Relaxed structures: P4/nmm TaMoN(001) on Im-3m W(110)

3 cells of TaMoN(001) on 4 of W(110), with [100] along [001]; the film is strained by +2.8% and −3.0% in the plane and +0.2% along its normal. The learned potential PET-MAD placed the film on the substrate, for up to three pairs of terminations. DFT then relaxed up to 6 Å on each side of the interface, with the rest of the substrate held and the rest of the film rigid, and the same atoms of each slab alone.

The interface (12 Mo, 12 N, 12 Ta and 24 W atoms), relaxed in r2SCAN+rVV10:
60
Lattice="1.8238 2.5792 0 -7.295 5.1584 0 0 0 40.32" pbc="T T F"
W -1.823 1.292 6.586
W 0.913 1.292 6.586
W -5.47 3.871 6.586
W -2.735 3.872 6.586
W 0.001 0.001 8.737
W -3.646 2.58 8.737
W -0.911 2.58 8.737
W -4.558 5.16 8.737
W -1.824 1.29 10.965
W 0.912 1.29 10.965
W -5.471 3.869 10.965
W -2.736 3.869 10.965
W -0.001 0.001 13.189
W -3.648 2.58 13.223
W -0.921 2.586 13.2
W -4.551 5.153 13.2
W -1.84 1.301 15.44
W 0.911 1.29 15.376
W -5.457 3.859 15.439
W -2.736 3.87 15.478
W -0.001 0.001 17.575
W -0.878 2.556 17.568
W -4.595 5.184 17.567
W -3.649 2.581 17.891
N -3.651 2.583 20.041
Ta 0.908 1.294 20.146
N -1.245 0.882 20.192
N -6.057 4.285 20.189
Ta -1.525 3.014 20.287
Ta -3.953 4.731 20.286
Mo -3.651 2.584 22.222
Mo -1.193 0.846 22.279
Mo -6.109 4.322 22.277
Mo 0.908 1.294 23.744
Mo -1.524 3.014 23.722
Mo -3.955 4.733 23.722
Ta -1.22 0.864 25.581
Ta -3.652 2.584 25.581
Ta -6.083 4.303 25.581
N 0.907 1.293 25.917
N -1.525 3.012 25.917
N -3.956 4.732 25.917
N -1.22 0.864 27.835
N -3.652 2.583 27.835
N -6.083 4.303 27.835
Ta 0.908 1.294 28.171
Ta -1.524 3.014 28.171
Ta -3.955 4.733 28.171
Mo 0.598 3.438 30.009
Mo -1.834 5.158 30.009
Mo -4.266 6.877 30.009
Mo 0.904 1.289 31.497
Mo -1.527 3.008 31.497
Mo -3.959 4.728 31.497
Ta 0.6 3.438 33.33
Ta -1.832 5.158 33.33
Ta -4.264 6.877 33.33
N 0.903 1.287 33.69
N -1.528 3.007 33.69
N -3.96 4.726 33.69

The strained slab of P4/nmm TaMoN(001) alone (12 Mo, 12 N and 12 Ta atoms), relaxed in r2SCAN+rVV10:
36
Lattice="1.8238 2.5792 0 -7.295 5.1584 0 0 0 26.88" pbc="T T F"
N -1.221 0.87 6.613
N -3.653 2.59 6.613
N -6.085 4.309 6.613
Ta 0.907 1.301 6.991
Ta -1.525 3.02 6.991
Ta -3.957 4.74 6.991
Mo -1.222 0.87 8.809
Mo -3.653 2.589 8.809
Mo -6.085 4.309 8.809
Mo 0.906 1.3 10.305
Mo -1.525 3.019 10.305
Mo -3.957 4.739 10.305
Ta -1.221 0.871 12.146
Ta -3.653 2.59 12.146
Ta -6.085 4.31 12.146
N 0.906 1.299 12.482
N -1.526 3.019 12.482
N -3.958 4.738 12.482
N -1.221 0.87 14.399
N -3.653 2.59 14.399
N -6.085 4.309 14.399
Ta 0.907 1.301 14.735
Ta -1.525 3.02 14.735
Ta -3.957 4.739 14.735
Mo 0.596 3.445 16.574
Mo -1.835 5.164 16.574
Mo -4.267 6.884 16.574
Mo 0.903 1.295 18.062
Mo -1.529 3.014 18.062
Mo -3.96 4.734 18.062
Ta 0.598 3.445 19.895
Ta -1.833 5.164 19.895
Ta -4.265 6.884 19.895
N 0.902 1.294 20.255
N -1.53 3.013 20.255
N -3.961 4.733 20.255
